Relaxed structures: Fd-3m Ge(110) on Pm-3m BaZrO3(100)

3 cells of Ge(110) on 4 of BaZrO3(100), with [001] along [011]; the film is strained by +4.9% and −1.1% in the plane and −1.2% along its normal. The learned potential PET-MAD placed the film on the substrate, for up to three pairs of terminations. DFT then relaxed up to 6 Å on each side of the interface, with the rest of the substrate held and the rest of the film rigid, and the same atoms of each slab alone.

The interface (Ba20Ge66H6O60Zr20), relaxed in r2SCAN+rVV10:
172
Lattice="4.1947 4.1947 0 -8.3894 8.3894 0 0 0 56" pbc="T T F"
O 0.002 2.095 6.672
O -2.094 4.192 6.673
O 2.101 4.192 6.673
O -4.192 6.289 6.672
Zr -2.099 6.288 6.7
O 0.002 6.289 6.672
Zr 2.095 6.288 6.7
O -6.289 8.387 6.673
O -2.094 8.387 6.673
Zr -6.294 10.483 6.7
O -4.192 10.484 6.672
Zr -2.099 10.483 6.7
Ba -0.002 4.192 8.607
Ba 4.193 4.192 8.607
Ba -4.197 8.387 8.607
Ba -0.002 8.387 8.607
O -2.095 2.096 8.682
O -6.29 6.29 8.682
O -2.095 6.29 8.682
O -6.29 10.485 8.682
O 0.001 2.095 10.793
Zr 2.095 2.096 10.802
O -2.094 4.194 10.794
O 2.1 4.194 10.794
O -4.193 6.289 10.793
Zr -2.1 6.291 10.802
O 0.001 6.289 10.793
Zr 2.095 6.291 10.802
O -6.289 8.388 10.794
O -2.094 8.388 10.794
O -4.193 10.484 10.793
Zr -2.1 10.486 10.802
Ba 0 0 12.877
O -2.097 2.097 12.877
O 2.097 2.097 12.877
Ba -4.195 4.195 12.877
Ba 0 4.195 12.877
O -6.292 6.292 12.877
O -2.097 6.292 12.877
Ba -4.195 8.389 12.877
Zr -2.097 2.097 14.975
O 0 2.097 14.975
Zr 2.097 2.097 14.975
O -2.097 4.195 14.975
O 2.097 4.195 14.975
Zr -6.292 6.292 14.975
O -4.195 6.292 14.975
Zr -2.097 6.292 14.975
O 0 6.292 14.975
O -6.292 8.389 14.975
O -2.097 8.389 14.975
O -4.195 10.487 14.975
Ba 0 0 17.072
O -2.097 2.097 17.072
O 2.097 2.097 17.072
Ba -4.195 4.195 17.072
Ba 0 4.195 17.072
O -6.292 6.292 17.072
O -2.097 6.292 17.072
Ba -4.195 8.389 17.072
Zr -2.097 2.097 19.17
O 0 2.097 19.17
Zr 2.097 2.097 19.17
O -2.097 4.195 19.17
O 2.097 4.195 19.17
Zr -6.292 6.292 19.17
O -4.195 6.292 19.17
Zr -2.097 6.292 19.17
O 0 6.292 19.17
O -6.292 8.389 19.17
O -2.097 8.389 19.17
O -4.195 10.487 19.17
Ba -0.011 4.193 21.247
Ba -4.195 8.4 21.247
Ba 0 0.006 21.252
O -2.061 6.239 21.275
O -6.32 6.33 21.254
O 2.063 6.321 21.253
Ba -0.006 8.39 21.254
O -6.237 10.451 21.276
O 0.021 2.074 23.235
O -2.123 8.37 23.233
Zr 2.092 2.123 23.334
O 2.044 4.189 23.329
O -4.188 6.294 23.33
Zr -2.121 6.301 23.332
O -2.108 4.218 23.426
Zr -6.292 6.306 23.419
Zr 2.088 6.295 23.418
O -4.217 10.548 23.432
O -0.024 6.306 23.487
O -6.258 8.415 23.491
Ba 0.015 0.127 25.407
O -1.804 2.061 25.375
Ba -0.051 4.146 25.361
Ba -4.135 8.45 25.364
Ba -0.12 8.379 25.405
O -2.061 10.188 25.375
O 1.932 2.202 25.537
O -2.198 6.458 25.538
Ge -2.324 6.032 27.389
Ge -6.027 10.719 27.387
Ge 0.093 6.102 28.113
Ge -6.099 8.303 28.113
Ge 0.779 3.74 28.776
Ge -3.74 7.614 28.777
Ge 0.503 7.324 30.183
Ge -7.322 7.889 30.182
Ge -1.205 2.665 30.255
Ge 2.813 4.345 30.263
Ge -4.343 5.579 30.263
Ge -2.662 9.597 30.256
Ge -0.713 6.149 32.186
Ge -6.146 9.105 32.186
Ge 2.006 3.23 32.311
Ge -0.395 3.671 32.332
Ge -3.228 6.386 32.311
Ge -3.668 8.787 32.331
Ge -1.502 2.553 34.259
Ge 3.043 4.3 34.259
Ge -4.298 5.349 34.259
Ge 0.246 7.097 34.259
Ge -7.095 8.145 34.259
Ge -2.55 9.893 34.259
Ge 1.994 3.252 36.235
Ge -0.453 3.601 36.235
Ge -0.802 6.048 36.235
Ge -3.249 6.398 36.235
Ge -3.599 8.845 36.235
Ge -6.046 9.194 36.235
Ge -1.502 2.553 38.211
Ge 3.043 4.3 38.211
Ge -4.298 5.349 38.211
Ge 0.246 7.097 38.211
Ge -7.095 8.145 38.211
Ge -2.55 9.893 38.211
Ge 1.994 3.252 40.187
Ge -0.453 3.601 40.187
Ge -0.802 6.048 40.187
Ge -3.249 6.398 40.187
Ge -3.599 8.845 40.187
Ge -6.046 9.194 40.187
Ge -1.502 2.553 42.163
Ge 3.043 4.3 42.163
Ge -4.298 5.349 42.163
Ge 0.246 7.097 42.163
Ge -7.095 8.145 42.163
Ge -2.55 9.893 42.163
Ge 1.998 3.249 44.139
Ge -0.451 3.597 44.139
Ge -0.799 6.046 44.139
Ge -3.247 6.394 44.139
Ge -3.595 8.842 44.139
Ge -6.044 9.19 44.139
Ge -1.5 2.546 46.114
Ge 3.051 4.3 46.113
Ge -4.296 5.343 46.114
Ge 0.255 7.096 46.113
Ge -7.093 8.139 46.114
Ge -2.541 9.893 46.113
Ge 1.978 3.225 48.029
Ge -0.422 3.621 48.026
Ge -0.819 6.022 48.029
Ge -3.218 6.418 48.026
Ge -3.615 8.819 48.029
Ge -6.015 9.214 48.026
H -1.011 3.034 49.323
H 2.562 3.811 49.328
H -3.808 5.83 49.323
H -0.234 6.608 49.328
H -6.604 8.627 49.323
H -3.031 9.404 49.328

The strained slab of Fd-3m Ge(110) alone (Ge66H6), relaxed in r2SCAN+rVV10:
72
Lattice="4.1947 4.1947 0 -8.3894 8.3894 0 0 0 34.56" pbc="T T F"
Ge -0.558 3.492 6.717
Ge -3.355 6.288 6.718
Ge -6.152 9.085 6.717
Ge 1.709 2.963 7.473
Ge -1.087 5.759 7.473
Ge -3.884 8.556 7.473
Ge -1.478 2.572 8.874
Ge 3.087 4.34 8.897
Ge -4.274 5.369 8.874
Ge 0.291 7.137 8.897
Ge -7.071 8.165 8.874
Ge -2.506 9.933 8.897
Ge 1.984 3.237 10.87
Ge -0.459 3.59 10.871
Ge -0.812 6.033 10.87
Ge -3.255 6.387 10.871
Ge -3.609 8.83 10.87
Ge -6.052 9.183 10.871
Ge -1.501 2.546 12.851
Ge 3.043 4.294 12.851
Ge -4.298 5.343 12.851
Ge 0.247 7.091 12.851
Ge -7.094 8.139 12.851
Ge -2.55 9.887 12.851
Ge 1.995 3.245 14.827
Ge -0.452 3.595 14.827
Ge -0.802 6.042 14.827
Ge -3.249 6.391 14.827
Ge -3.598 8.838 14.827
Ge -6.045 9.188 14.827
Ge -1.501 2.546 16.803
Ge 3.043 4.294 16.803
Ge -4.298 5.343 16.803
Ge 0.247 7.091 16.803
Ge -7.094 8.139 16.803
Ge -2.55 9.887 16.803
Ge 1.995 3.245 18.779
Ge -0.452 3.595 18.779
Ge -0.802 6.042 18.779
Ge -3.249 6.391 18.779
Ge -3.598 8.838 18.779
Ge -6.045 9.188 18.779
Ge -1.501 2.546 20.755
Ge 3.043 4.294 20.755
Ge -4.298 5.343 20.755
Ge 0.247 7.091 20.755
Ge -7.094 8.139 20.755
Ge -2.55 9.887 20.755
Ge 1.998 3.243 22.731
Ge -0.451 3.591 22.73
Ge -0.798 6.04 22.731
Ge -3.247 6.388 22.73
Ge -3.595 8.836 22.731
Ge -6.043 9.184 22.73
Ge -1.499 2.54 24.705
Ge 3.052 4.294 24.704
Ge -4.296 5.337 24.705
Ge 0.256 7.09 24.704
Ge -7.092 8.133 24.705
Ge -2.541 9.887 24.704
Ge 1.978 3.219 26.62
Ge -0.421 3.615 26.618
Ge -0.818 6.016 26.62
Ge -3.218 6.412 26.618
Ge -3.615 8.812 26.62
Ge -6.014 9.208 26.618
H -1.011 3.027 27.914
H 2.563 3.805 27.92
H -3.807 5.824 27.914
H -0.234 6.601 27.92
H -6.604 8.62 27.914
H -3.03 9.398 27.92

The interface (Ba20Ge66H6O60Zr20), relaxed in r2SCAN+rVV10:
172
Lattice="4.1947 4.1947 0 -8.3894 8.3894 0 0 0 56" pbc="T T F"
O 2.089 2.092 6.739
O -2.106 6.287 6.739
O 2.089 6.287 6.739
O -2.106 10.481 6.739
Ba -4.188 4.197 6.889
Ba 0.007 4.197 6.889
Ba -8.383 8.392 6.889
Ba -4.188 8.392 6.889
Zr -2.097 2.097 8.781
O -0.001 2.091 8.806
Zr 2.098 2.097 8.781
O -2.1 4.192 8.806
O 2.095 4.192 8.806
Zr -6.291 6.291 8.781
O -4.196 6.285 8.806
Zr -2.097 6.291 8.781
O -0.001 6.285 8.806
O -6.294 8.387 8.806
O -2.099 8.387 8.806
O -4.196 10.48 8.806
O 2.097 2.096 10.931
O -2.098 6.291 10.931
O 2.097 6.29 10.931
O -2.098 10.485 10.931
Ba 0 -0.001 10.954
Ba -4.195 4.194 10.954
Ba 0 4.194 10.954
Ba -4.194 8.389 10.954
Zr -2.097 2.097 13.021
O 0 2.097 13.021
Zr 2.097 2.097 13.021
O -2.097 4.195 13.021
O 2.097 4.195 13.021
Zr -6.292 6.292 13.021
O -4.195 6.292 13.021
Zr -2.097 6.292 13.021
O 0 6.292 13.021
O -6.292 8.389 13.021
O -2.097 8.389 13.021
O -4.195 10.487 13.021
Ba 0 0 15.118
O -2.097 2.097 15.118
O 2.097 2.097 15.118
Ba -4.195 4.195 15.118
Ba 0 4.195 15.118
O -6.292 6.292 15.118
O -2.097 6.292 15.118
Ba -4.195 8.389 15.118
Zr -2.097 2.097 17.215
O 0 2.097 17.215
Zr 2.097 2.097 17.215
O -2.097 4.195 17.215
O 2.097 4.195 17.215
Zr -6.292 6.292 17.215
O -4.195 6.292 17.215
Zr -2.097 6.292 17.215
O 0 6.292 17.215
O -6.292 8.389 17.215
O -2.097 8.389 17.215
O -4.195 10.487 17.215
Ba 0 0 19.313
O -2.097 2.097 19.313
O 2.097 2.097 19.313
Ba -4.195 4.195 19.313
Ba 0 4.195 19.313
O -6.292 6.292 19.313
O -2.097 6.292 19.313
Ba -4.195 8.389 19.313
O 2.093 4.198 21.308
O -0.01 2.106 21.398
Zr 2.094 2.115 21.392
O -4.198 6.283 21.36
Zr -2.105 6.295 21.397
O 0.002 6.294 21.399
Zr 2.095 6.274 21.404
O -6.306 8.408 21.444
O -2.113 8.391 21.36
O -4.205 10.496 21.397
Zr -2.101 10.484 21.396
O -2.086 4.178 21.472
O 2.046 2.309 23.516
Ba -0.028 4.218 23.509
O -2.103 6.354 23.481
Ba -8.356 8.385 23.51
Ba -4.181 8.367 23.525
Ba -0.044 8.403 23.526
O -2.09 10.477 23.478
O 2.09 6.033 23.576
O -2.157 4.187 25.243
O -4.229 10.554 25.27
O 0.01 2.121 25.421
O -4.232 6.286 25.386
O -2.102 8.38 25.392
O 0.002 6.249 25.523
Zr -2.112 6.314 25.513
O -6.281 8.41 25.462
Zr -6.274 10.401 25.506
Zr -2.106 10.447 25.516
Zr -2.086 2.219 25.564
O 2.136 4.204 26.354
Ge -0.799 3.847 28.038
Ge 1.678 3.77 28.086
Ge -3.38 9.469 28.088
Ge -3.263 7 28.31
Ge -5.731 9.882 28.575
Ge -1.105 6.148 28.828
Ge 3.009 4.73 30.073
Ge -1.457 2.997 30.245
Ge -4.336 5.792 30.169
Ge 0.322 7.559 30.195
Ge -7.105 8.603 30.163
Ge -2.588 10.344 30.262
Ge 1.986 3.708 32.127
Ge -0.461 4.046 32.211
Ge -0.843 6.494 32.155
Ge -3.295 6.833 32.171
Ge -3.654 9.283 32.192
Ge -6.096 9.653 32.191
Ge -1.55 2.995 34.156
Ge 2.994 4.743 34.156
Ge -4.346 5.791 34.156
Ge 0.198 7.539 34.156
Ge -7.143 8.588 34.156
Ge -2.598 10.336 34.156
Ge 1.946 3.694 36.132
Ge -0.501 4.043 36.132
Ge -0.851 6.49 36.132
Ge -3.298 6.84 36.132
Ge -3.647 9.287 36.132
Ge -6.094 9.636 36.132
Ge -1.55 2.995 38.108
Ge 2.994 4.743 38.108
Ge -4.346 5.791 38.108
Ge 0.198 7.539 38.108
Ge -7.143 8.588 38.108
Ge -2.598 10.336 38.108
Ge 1.946 3.694 40.084
Ge -0.501 4.043 40.084
Ge -0.851 6.49 40.084
Ge -3.298 6.84 40.084
Ge -3.647 9.287 40.084
Ge -6.094 9.636 40.084
Ge -1.55 2.995 42.06
Ge 2.994 4.743 42.06
Ge -4.346 5.791 42.06
Ge 0.198 7.539 42.06
Ge -7.143 8.588 42.06
Ge -2.598 10.336 42.06
Ge 1.95 3.692 44.036
Ge -0.499 4.04 44.036
Ge -0.847 6.488 44.036
Ge -3.296 6.836 44.036
Ge -3.643 9.284 44.036
Ge -6.092 9.633 44.036
Ge -1.548 2.989 46.011
Ge 3.003 4.742 46.009
Ge -4.344 5.785 46.011
Ge 0.207 7.539 46.009
Ge -7.141 8.582 46.011
Ge -2.59 10.335 46.009
Ge 1.929 3.668 47.925
Ge -0.47 4.064 47.923
Ge -0.867 6.464 47.925
Ge -3.267 6.86 47.923
Ge -3.664 9.261 47.925
Ge -6.063 9.657 47.923
H -1.059 3.476 49.22
H 2.514 4.253 49.225
H -3.856 6.272 49.22
H -0.283 7.05 49.225
H -6.652 9.069 49.22
H -3.079 9.846 49.225
